Relaxed structures: amorphous Hf57La23W20 oxide

A learned potential made each cell by melting and quenching, and DFT then relaxed it at 0 K.

A cell of the glass, with its volume free (Hf19La8O68W6), relaxed in r2SCAN+rVV10:
101
Lattice="11.0802 0 0 0 11.0802 0 0 0 11.0802" pbc="T T T"
O 7.278 3.38 0.009
Hf 8.467 5.015 0.148
Hf 4.024 8.831 0.106
O 4.663 6.817 0.272
W 0.389 6.194 0.386
O 7.649 8.061 0.496
O 1.941 9.324 0.562
O 0.852 2.033 0.686
Hf 1.873 0.356 0.8
O 6.203 1.321 0.814
O 4.818 4.158 0.758
O 10.742 10.698 0.753
O 0.883 4.634 0.986
O 9.438 3.645 1.427
Hf 10.072 1.728 1.516
O 7.019 5.524 1.52
O 9.608 6.158 1.564
W 4.85 5.729 1.825
O 4.802 9.491 1.896
Hf 4.846 0.462 2.032
O 3.165 1.465 1.955
Hf 6.528 3.146 1.988
O 0.982 7.127 1.978
Hf 0.348 9.095 2.026
O 9.385 8.958 2.317
O 3.143 5.783 2.371
Hf 7.853 7.379 2.421
O 8.68 0.706 2.549
La 2.097 3.431 2.619
O 1.311 10.768 2.731
O 5.675 7.076 2.83
O 5.259 4.378 3.148
O 5.785 1.731 3.299
Hf 9.656 4.649 3.276
O 10.879 2.531 3.38
O 7.844 3.608 3.393
O 7.078 9.002 3.525
O 0.577 5.01 3.655
O 8.458 6.214 3.936
O 3.212 8.1 3.913
Hf 4.964 8.873 3.874
Hf 8.481 10.382 3.878
Hf 1.818 6.639 3.961
O 0.629 8.505 4.036
O 4.235 10.853 3.991
La 1.981 0.034 4.963
O 2.178 2.497 4.985
La 6.691 4.79 5.022
O 3.022 5.346 4.962
O 10.027 9.952 5.107
Hf 0.108 2.915 5.444
O 9.68 4.242 5.397
O 5.676 7.052 5.446
O 7.483 10.939 5.494
La 5.524 1.105 5.646
O 0.715 6.803 5.778
W 11.079 8.529 5.83
O 7.537 2.555 5.922
O 4.986 9.57 5.978
O 4.873 3.341 6.217
Hf 2.992 4.012 6.317
O 11.063 1.289 6.501
O 9.596 7.955 6.698
O 1.123 9.614 6.685
O 3.301 7.701 6.775
O 0.974 4.073 6.863
W 5.127 7.977 6.85
O 7.691 4.907 7.257
O 3.356 0.567 7.359
W 8.022 3.115 7.539
La 10.27 5.708 7.48
La 8.518 10.067 7.591
O 6.7 8.543 7.689
O 3.215 4.993 8.125
O 8.441 1.303 8.208
O 9.703 3.513 8.216
O 0.79 7.549 8.378
Hf 2.696 6.902 8.504
O 5.002 6.919 8.514
O 6.601 2.9 8.68
O 5.536 0.596 8.991
La 10.903 1.52 8.957
W 3.753 0.72 9.127
O 10.431 10.24 9.116
O 8.704 8.288 9.291
O 2.994 8.744 9.355
O 3.563 2.429 9.461
La 5.153 4.547 9.517
O 1.801 0.155 9.658
Hf 6.819 7.734 9.659
Hf 0.967 9.178 9.657
O 7.183 5.758 9.83
O 5.537 9.156 10.12
Hf 7.329 1.445 10.173
O 10.22 5.605 10.164
O 7.825 10.612 10.18
O 1.872 6.495 10.463
O 9.288 1.7 10.713
Hf 9.119 9.4 10.97
O 3.846 11.058 11.044
O 10.856 8.184 11.072

A cell of the glass, with its volume free (Hf18La8O69W7), relaxed in r2SCAN+rVV10:
102
Lattice="11.3313 0 0 0 11.3313 0 0 0 11.3313" pbc="T T T"
Hf 10.872 5.434 0.239
Hf 7.974 6.703 0.183
W 4.373 10.849 0.216
O 5.268 3.593 0.343
La 2.758 3.79 0.344
O 3.666 6.143 0.718
O 1.737 8.417 0.749
O 4.316 1.204 0.765
Hf 7.88 10.534 0.841
O 10.217 7.243 0.897
Hf 8.715 2.928 0.961
O 5.943 7.827 1.016
O 7.271 1.2 1.169
O 1.219 2.2 1.272
O 8.885 4.96 1.286
O 0.474 10.876 1.294
O 10.104 1.603 1.449
O 3.732 9.934 1.598
Hf 5.758 2.442 1.83
O 0.584 4.886 1.894
W 4.971 6.665 1.884
O 9.29 9.609 1.964
O 8.115 7.153 2.343
O 6.153 5.409 2.398
Hf 1.765 9.627 2.43
W 0.345 1.256 2.6
O 6.575 9.976 2.589
O 7.452 3.22 2.68
O 4.065 3.473 2.75
W 9.714 8.093 2.963
O 0.167 8.5 3.003
O 1.776 0.246 3.243
Hf 8.146 5.248 3.234
O 4.19 7.297 3.335
O 5.203 1.089 3.353
O 10.282 0.768 3.725
O 9.626 3.758 3.71
O 10.104 6.25 3.686
O 0.784 2.672 3.762
Hf 0.146 4.606 3.776
W 6.117 11.008 3.961
O 2.498 9.351 4.251
W 3.706 3.875 4.48
O 2.26 4.988 4.505
O 9.118 8.603 4.541
Hf 8.887 2.065 4.557
O 7.612 0.329 4.685
O 7.707 5.744 5.099
O 5.058 4.722 5.204
O 5.114 10.394 5.282
O 3.538 2.389 5.409
La 2.4 0.033 5.549
O 7.215 2.784 5.554
La 2.828 7.542 5.607
O 0.012 4.915 5.888
O 10.022 2.146 6.062
O 0.523 7.738 6.322
La 9.569 6.984 6.378
O 0.267 10.926 6.411
Hf 7.081 4.494 6.561
O 2.467 9.495 7.05
O 4.541 7.943 7.192
La 6.318 1.064 7.262
O 1.741 2.912 7.396
W 1.011 4.58 7.354
O 8.837 5.001 7.407
O 8.421 0.112 7.51
Hf 10.26 0.738 7.453
O 2.311 5.75 7.477
O 3.688 0.458 7.578
Hf 0.485 9.246 7.659
O 5.596 5.045 7.87
O 7.296 7.52 7.933
O 9.932 8.617 8.018
O 7.328 3.204 8.226
O 5.905 10.286 8.203
Hf 4.053 9.665 8.263
Hf 5.612 6.891 8.58
Hf 3.283 2.184 8.666
O 11.216 4.782 8.688
O 10.184 2.232 8.776
La 8.014 9.546 8.838
O 11.215 10.893 8.984
Hf 9.149 3.943 9.132
O 5.25 1.945 9.15
O 1.183 8.365 9.422
O 3.757 4.001 9.503
Hf 5.869 3.828 9.709
O 4.176 8.029 9.719
O 3.358 10.591 10.107
O 2.173 1.912 10.173
O 9.257 5.835 10.192
O 6.426 5.925 10.322
O 7.755 3.326 10.612
Hf 2.435 7.369 10.608
La 11.311 1.289 10.654
O 1.368 5.682 10.732
O 9.159 11.055 10.819
O 10.328 3.536 11.01
O 8.175 8.63 11.055
La 10.845 9.217 11.079
O 6.053 10.413 11.134

A cell of the glass, with its volume free (Hf19La6O68W7), relaxed in r2SCAN+rVV10:
100
Lattice="11.2354 0 0 0 11.2354 0 0 0 11.2354" pbc="T T T"
La 1.375 0.269 0.047
O 7.108 7.574 0.161
O 2.928 2.545 0.273
O 2.489 6.853 0.304
W 10.217 2.717 0.403
La 8.992 6.324 0.641
O 0.372 9.432 0.583
O 8.392 2.557 0.682
O 7.287 0.083 0.789
La 5.137 7.217 0.955
O 10.512 4.307 1.066
Hf 6.672 3.689 1.325
O 3.537 0.457 1.499
O 4.585 4.276 1.591
Hf 1.058 7.928 1.595
O 10.903 1.692 1.832
W 3.905 2.58 1.789
O 2.93 8.997 1.93
O 6.909 5.639 1.991
O 10.576 7.066 2.213
O 5.61 9.225 2.158
O 5.597 2.001 2.336
O 8.347 8.594 2.688
W 3.094 10.561 2.902
O 1.42 11.193 3.046
O 2.72 2.745 3.077
O 7.385 3.506 3.312
W 6.826 9.277 3.457
Hf 10.673 0.731 3.615
O 7.108 11.027 3.605
O 0.838 8.297 3.671
O 4.301 0.283 3.926
Hf 7.397 5.439 3.926
O 6.405 7.256 3.914
Hf 9.955 7.972 3.886
O 10.14 10.123 4.224
O 8.969 1.492 4.278
Hf 6.722 1.768 4.314
O 9.123 6.154 4.436
O 2.953 9.585 4.603
O 5.58 9.265 4.962
O 0.173 1.855 5.076
O 3.434 5.186 5.141
O 5.178 2.948 5.156
O 8.082 8.748 5.36
La 2.544 2.816 5.454
Hf 1.309 8.84 5.598
O 6.603 5.562 5.793
O 6 0.579 5.92
O 10.622 7.98 5.884
Hf 4.289 10.649 5.854
O 7.682 2.765 5.988
Hf 6.33 7.624 5.956
Hf 9.633 2.095 6.207
O 2.94 0.806 6.343
O 2.042 7.201 6.356
Hf 9.588 9.797 6.366
O 0.329 10.415 6.441
O 8.599 0.296 6.802
Hf 6.09 3.809 6.757
W 3.07 5.744 6.759
O 4.554 7.267 6.906
O 10.168 3.882 7.078
O 1.647 4.705 7.099
O 2.706 9.658 7.242
La 9.28 6.189 7.419
O 4.296 4.494 7.637
O 5.344 9.987 7.564
O 7.247 7.45 7.718
Hf 1.522 0.257 7.84
Hf 6.81 0.377 7.754
O 10.841 1.42 7.801
O 1.914 2.368 7.99
O 7.472 4.511 8.138
O 5.94 2.208 8.16
O 9.448 9.093 8.199
Hf 4.073 8.579 8.33
Hf 0.153 3.193 8.573
O 0.463 7.255 8.693
O 3.003 6.781 8.89
O 0.622 10.256 9.28
O 7.141 10.268 9.313
O 2.869 0.384 9.42
O 7.984 1.269 9.355
La 3.863 2.515 9.363
O 9.099 6.994 9.609
Hf 7.405 8.259 9.562
Hf 7.506 3.276 9.671
O 9.639 3.421 9.813
O 1.287 4.672 9.784
Hf 10.671 8.764 9.818
O 5.22 8.225 9.881
W 1.531 6.407 9.955
O 0.464 2.314 10.508
W 8.314 11.152 10.672
O 5.8 2.836 10.83
O 8.938 9.356 10.784
O 9.965 0.544 11.033
O 7.475 4.746 10.999
O 0.108 7.069 11.065

A cell of the glass, with its volume free (Hf18La8O66W6), relaxed in r2SCAN+rVV10:
98
Lattice="11.1507 0 0 0 11.1507 0 0 0 11.1507" pbc="T T T"
O 1.318 0.174 0.095
O 10.829 2.226 0.079
O 4.733 1.567 0.306
O 0.518 6.83 0.701
Hf 5.778 9.937 0.681
O 6.005 5.477 0.799
La 3.372 7.182 0.762
Hf 0.684 9.483 0.848
O 7.748 9.159 0.912
O 8.776 6.363 0.992
O 10.042 10.871 1.076
O 3.641 10.704 1.188
La 4.451 3.694 1.345
O 8.631 3.797 1.391
W 0.314 1.434 1.572
O 1.845 2.226 1.848
W 10.317 6.786 1.823
O 4.783 8.65 1.955
O 8.148 1.044 2.057
O 1.99 8.559 2.138
O 10.211 8.54 2.305
O 0.922 10.944 2.543
Hf 8.536 10.157 2.601
W 8.187 2.668 2.682
O 4.093 6.082 2.739
La 6.493 7.022 2.676
O 6.405 10.634 2.679
O 10.358 2.304 2.757
O 6.404 3.045 2.898
Hf 3.34 9.781 3.018
O 10.673 5.73 3.208
O 3.389 3.679 3.459
O 3.828 0.471 3.733
O 7.328 5.428 3.92
O 7.671 8.842 3.896
O 9.642 10.961 4.098
O 4.693 8.898 4.387
O 8.505 2.962 4.515
Hf 3.387 5.49 4.483
Hf 3.094 2.039 4.555
Hf 6.257 10.178 4.647
O 1.047 1.739 4.745
Hf 0.43 10.997 4.654
O 2.066 9.754 4.814
La 10.826 3.802 4.922
Hf 6.514 3.99 4.942
O 6.787 0.866 5.292
O 4.937 2.708 5.338
O 1.608 4.864 5.347
O 5.053 5.362 5.524
O 2.873 7.156 5.523
Hf 3.552 8.965 6.116
O 4.834 10.577 6.328
O 7.633 9.714 6.365
La 8.769 0.891 6.504
O 3.094 1.589 6.546
O 10.09 5.465 6.506
La 0.753 6.903 6.517
O 10.852 10.816 6.463
Hf 5.283 1.3 6.751
O 7.079 4.043 6.855
O 7.662 6.839 7.001
O 9.646 2.944 7.337
O 10.06 8.38 7.305
W 8.293 8.444 7.436
O 4.831 8.216 7.587
O 2.229 8.864 7.65
Hf 8.687 4.773 7.768
La 5.339 5.926 7.852
O 6.929 1.122 8.003
O 3.281 4.404 8.166
O 0.752 1.462 8.25
Hf 2.557 2.326 8.327
O 4.618 2.067 8.574
La 0.569 10.287 8.571
O 0.886 6.391 8.815
O 2.792 0.044 9.012
O 1.031 3.783 9.062
O 7.263 5.639 9.148
O 7.995 8.97 9.115
Hf 10.472 2.48 9.22
Hf 3.798 8.983 9.22
O 9.579 0.555 9.255
W 2.163 5.277 9.387
O 3.443 6.717 9.354
O 9.302 4.16 9.632
Hf 6.134 1.502 9.835
O 4.812 10.739 10.051
O 2.645 2.238 10.415
O 10.591 9.146 10.396
O 6.671 3.198 10.615
O 5.116 8.366 10.616
O 2.249 9.006 10.567
Hf 8.906 10.277 10.573
W 3.199 0.551 10.801
O 7.157 0.126 10.857
Hf 7.655 4.873 10.942
O 2.57 4.963 11.133

A cell of the glass, with its volume free (Hf19La8O68W6), relaxed in r2SCAN+rVV10:
101
Lattice="11.2805 0 0 0 11.2805 0 0 0 11.2805" pbc="T T T"
O 5.906 8.128 0.029
O 3.746 1.235 0.078
O 2.247 7.527 0.082
O 1.812 10.211 0.147
O 6.571 5.57 0.17
O 10.419 8.111 0.235
O 6.662 2.473 0.522
Hf 9.331 6.538 0.847
O 4.517 3.728 0.879
Hf 7.119 9.54 0.926
Hf 1.712 0.646 1.146
O 9.685 2.255 1.124
La 3.67 8.899 1.227
W 2.688 3.894 1.338
O 5.665 10.677 1.38
O 0.695 3.701 1.505
Hf 6.412 4.286 1.69
O 8.817 10.462 1.809
O 8.347 4.757 1.893
O 8.144 7.928 2.033
O 2.727 2.301 2.233
O 10.681 6.069 2.219
O 0.211 0.465 2.435
Hf 10.162 4.069 2.445
O 2.787 5.305 2.363
O 2.943 10.942 2.432
Hf 9.461 0.962 2.671
La 4.813 0.868 3.031
O 5.857 5.724 2.989
O 7.398 1.057 3.113
O 2.778 8.326 3.247
O 5.501 8.512 3.309
Hf 9.489 9.168 3.287
O 0.02 8.615 3.504
O 5.794 3.307 3.591
Hf 6.968 7.243 3.607
O 9.293 2.717 3.762
La 1.291 6.574 3.828
O 8.558 5.94 4.218
La 1.45 10.38 4.292
O 9.777 10.86 4.325
O 10.844 4.722 4.354
Hf 7.42 2.326 4.647
O 3.67 6.18 4.794
Hf 4.071 8.138 4.825
O 8.217 8.587 4.758
O 4.142 10.486 4.828
O 2.442 1.438 4.983
Hf 5.254 4.947 4.976
O 5.826 1.156 5.396
O 6.185 6.747 5.451
W 9.723 5.672 5.556
O 2.233 8.59 5.691
O 6.986 3.944 5.916
O 1.837 4.217 5.886
O 11.026 6.909 5.878
O 8.566 1.329 5.978
W 1.707 2.498 6.217
W 5.308 10.843 6.242
O 5.215 8.887 6.418
Hf 9.33 10.665 6.404
O 0.026 1.888 6.543
O 0.019 10.115 6.535
O 7.141 10.373 6.523
Hf 7.201 8.204 6.738
O 9.749 4.26 6.783
O 4.622 4.402 6.819
O 8.565 6.553 6.775
Hf 0.976 8.26 7.265
Hf 9.429 2.349 7.485
O 4.435 0.077 7.627
O 8.905 9.05 7.627
O 2.078 6.762 7.719
O 2.437 2.24 7.819
Hf 6.29 3.89 7.87
O 9.63 0.409 8.112
O 7.649 2.538 8.419
La 2.784 4.906 8.49
O 6.583 7.924 8.611
La 0.798 0.271 8.785
O 1.661 9.418 8.758
O 7.097 5.348 8.864
La 9.731 5.641 8.861
O 10.903 7.727 8.917
O 0.494 4.532 9.012
O 4.918 3.241 9.349
O 10.104 2.584 9.412
O 4.613 6.248 9.616
Hf 9.296 8.952 9.617
O 6.075 0.796 9.892
W 6.233 6.753 10.025
O 10.659 10.299 10.096
O 8.384 7.186 10.327
La 8.514 1.19 10.457
Hf 0.906 8.628 10.549
O 7.889 10.129 10.509
W 5.19 2.052 10.709
Hf 0.189 3.484 10.675
O 0.988 1.605 10.773
O 2.253 4.13 10.856
O 10.041 4.93 11.115

A cell of the glass, with its volume free (Hf18La6O66W7), relaxed in r2SCAN+rVV10:
97
Lattice="10.9906 0 0 0 10.9906 0 0 0 10.9906" pbc="T T T"
O 2.533 3.295 0.099
Hf 10.175 0.179 0.255
O 8.393 7.401 0.252
O 1.945 6.164 0.497
O 5.837 0.837 0.68
O 9.047 1.831 0.761
O 8.572 4.304 0.794
O 3.469 8.747 0.805
W 2.799 4.731 1.064
O 4.572 5.107 1.078
O 10.851 9.521 1.244
O 6.146 8.99 1.253
Hf 4.958 7.302 1.49
O 0.052 3.442 1.559
Hf 8.355 6.021 1.744
O 0.334 0.842 1.98
O 10.183 6.68 2.023
O 6.552 6.601 2.485
O 2.392 4.171 2.763
La 5.806 10.695 2.76
Hf 1.257 2.378 2.945
O 3.482 6.532 2.896
O 1.354 8.095 2.947
La 8.918 2.582 3.001
Hf 0.717 10.07 3.058
O 7.953 0.448 3.16
O 4.737 8.508 3.272
O 3.154 1.758 3.359
O 8.781 5.024 3.572
La 4.724 3.697 3.839
O 7.16 9.11 3.917
W 2.942 7.94 3.955
O 2.718 9.89 4.006
O 10.236 9.37 4.131
O 0.002 3.107 4.322
La 10.526 6.816 4.262
O 0.983 0.712 4.426
O 7.054 3.141 4.442
Hf 6.102 7.559 4.645
Hf 8.521 10.297 4.746
O 5.899 5.519 4.819
O 5.082 1.572 4.991
O 8.113 7.054 5.149
Hf 3.153 0.676 5.179
O 1.728 7.162 5.251
O 9.041 1.279 5.386
Hf 7.782 4.945 5.351
O 3.99 7.829 5.514
O 3.606 3.954 5.854
O 6.881 10.787 5.907
Hf 0 1.869 5.957
Hf 6.89 1.819 6.063
O 9.709 5.744 6.393
O 2.038 1.545 6.551
O 6.324 8.18 6.579
O 4.126 10.614 6.577
O 9.207 9.264 6.661
O 8.128 3.433 6.782
O 1.227 9.162 7.076
O 6.952 5.791 7.199
Hf 2.469 7.46 7.209
O 5.691 3.077 7.289
Hf 8.464 7.299 7.276
O 10.642 0.395 7.398
O 0.198 3.201 7.415
O 3.993 6.075 7.374
Hf 5.724 9.967 7.427
W 4.233 4.221 7.512
O 1.188 6.112 7.779
W 10.678 9.618 7.863
Hf 10.612 4.944 8.107
O 6.663 0.725 8.186
O 4.247 8.477 8.161
Hf 5.607 6.895 8.413
O 2.886 3.729 8.483
Hf 7.444 4.147 8.547
O 10.093 7.938 8.54
O 7.228 8.152 8.746
O 8.763 5.712 8.772
La 1.901 1.641 8.899
O 5.475 4.94 8.999
O 9.177 3.275 9.274
O 2.244 7.993 9.412
O 4.278 1.682 9.451
O 0.033 10.103 9.607
O 5.433 10.075 9.647
W 5.886 1.209 9.906
O 2.783 10.587 9.892
O 6.738 2.775 9.957
W 3.613 9.048 10.017
O 10.933 4.842 10.221
O 0.098 1.83 10.342
O 5.193 7.449 10.376
Hf 7.242 8.894 10.625
O 8.43 10.422 10.598
W 10.033 3.347 10.935
La 0.011 7.533 10.958
